Relaxed structures: InAs0.75Sb0.25/In0.125Al0.875Sb on In0.125Al0.875Sb(001)

Each layer is strained to the substrate's lattice, and an alloy is one quasirandom cell.

Bulk InAs0.75Sb0.25, strained in its (001) plane (12 As, 16 In and 4 Sb atoms), relaxed in r2SCAN+rVV10:
32
Lattice="8.7823 0 0 0 8.7823 0 0 0 12.3588" pbc="T T T"
In 0.101 4.38 0.695
In 4.287 4.393 0.719
In 0.019 0.014 0.776
In 4.373 0 0.797
As 2.182 0.016 2.289
As 6.603 0.023 2.287
As 2.179 4.371 2.294
Sb 6.6 4.378 2.292
In 2.116 6.588 3.731
In 2.189 2.188 3.812
In 6.59 2.11 3.933
In 6.687 6.683 3.858
As 0.047 2.18 5.378
As 4.342 2.178 5.373
As 0.06 6.601 5.381
Sb 4.353 6.599 5.382
In 0.107 0.003 6.894
In 0.092 4.386 6.874
In 4.282 0.091 6.978
In 4.296 4.295 6.955
As 2.173 0.014 8.528
Sb 6.605 0.015 8.52
As 2.174 4.375 8.523
Sb 6.604 4.375 8.52
In 2.18 2.183 10.039
In 2.195 6.599 10.018
In 6.596 2.195 10.232
In 6.583 6.586 10.206
As 0.053 2.177 11.614
As 4.335 2.178 11.617
As 0.051 6.606 11.611
As 4.336 6.605 11.614

A superlattice of the two layers (20 Al, 18 As, 28 In and 30 Sb atoms), relaxed in r2SCAN:
96
Lattice="8.7823 0 0 0 8.7823 0 0 0 37.1487" pbc="T T T"
In 0.101 4.385 0.683
In 0.004 0.006 0.779
In 4.285 4.417 0.784
In 4.39 8.757 0.831
As 2.174 0 2.298
As 6.612 0.022 2.322
As 2.156 4.386 2.319
Sb 6.619 4.376 2.314
In 2.181 2.183 3.82
In 2.11 6.592 3.77
In 6.7 6.678 3.886
In 6.594 2.114 3.961
As 0.049 2.179 5.401
As 4.337 2.177 5.385
As 0.059 6.6 5.418
Sb 4.36 6.595 5.4
In 0.103 0.006 6.918
In 0.089 4.383 6.903
In 4.28 0.09 6.992
In 4.294 4.291 6.975
As 2.171 0.013 8.541
Sb 6.601 0.015 8.538
As 2.174 4.376 8.544
Sb 6.6 4.374 8.547
In 2.19 6.603 10.035
In 2.177 2.178 10.052
In 6.584 6.59 10.23
In 6.598 2.19 10.253
As 0.057 2.174 11.634
As 4.33 2.166 11.623
As 0.054 6.608 11.639
As 4.329 6.617 11.627
In 0.106 4.376 13.075
In 4.274 4.389 13.058
In 0.027 0.018 13.167
In 4.362 0.003 13.183
Sb 6.575 4.377 14.624
As 2.182 0.025 14.702
As 6.599 0.025 14.663
As 2.197 4.361 14.661
In 2.136 6.568 16.108
In 2.204 2.208 16.224
In 6.656 6.666 16.202
In 6.572 2.131 16.279
As 0.013 2.277 17.735
As 0.037 6.501 17.704
As 4.374 2.182 17.813
Sb 4.359 6.601 17.795
Al 0.017 4.398 19.059
In 0.046 8.771 19.128
Al 4.351 0.104 19.192
Al 4.377 4.288 19.169
Sb 6.614 4.454 20.606
Sb 2.17 4.371 20.687
Sb 6.519 8.718 20.694
Sb 2.267 0.023 20.821
Al 6.576 6.564 22.237
Al 2.183 2.23 22.297
In 6.608 2.219 22.28
Al 2.208 6.556 22.254
Sb 4.396 6.572 23.796
Sb 8.78 6.583 23.779
Sb 0.083 2.2 23.911
Sb 4.316 2.208 23.877
Al 0.011 4.42 25.369
Al 4.385 4.408 25.354
Al 0.012 8.753 25.365
Al 4.382 8.764 25.351
Sb 2.211 4.407 26.886
Sb 6.576 4.396 26.867
Sb 2.201 8.769 26.903
Sb 6.585 8.779 26.885
Al 2.212 2.208 28.411
Al 6.574 2.21 28.408
Al 2.213 6.577 28.416
Al 6.571 6.574 28.41
Sb 0 2.282 29.905
Sb 0.007 6.502 29.888
Sb 4.395 2.2 29.974
Sb 4.385 6.583 29.955
Al 0.02 4.404 31.515
Al 4.377 4.406 31.505
In 0.008 8.773 31.508
Al 4.387 8.769 31.488
Sb 6.584 4.479 33.002
Sb 2.205 4.397 33.082
Sb 6.494 8.698 33.085
Sb 2.292 8.78 33.115
Al 2.231 2.191 34.619
Al 2.214 6.595 34.637
In 6.554 2.222 34.653
Al 6.57 6.566 34.66
Sb 0.01 6.611 36.142
Sb 0.101 2.169 36.173
Sb 4.382 6.588 36.189
Sb 4.291 2.192 36.276
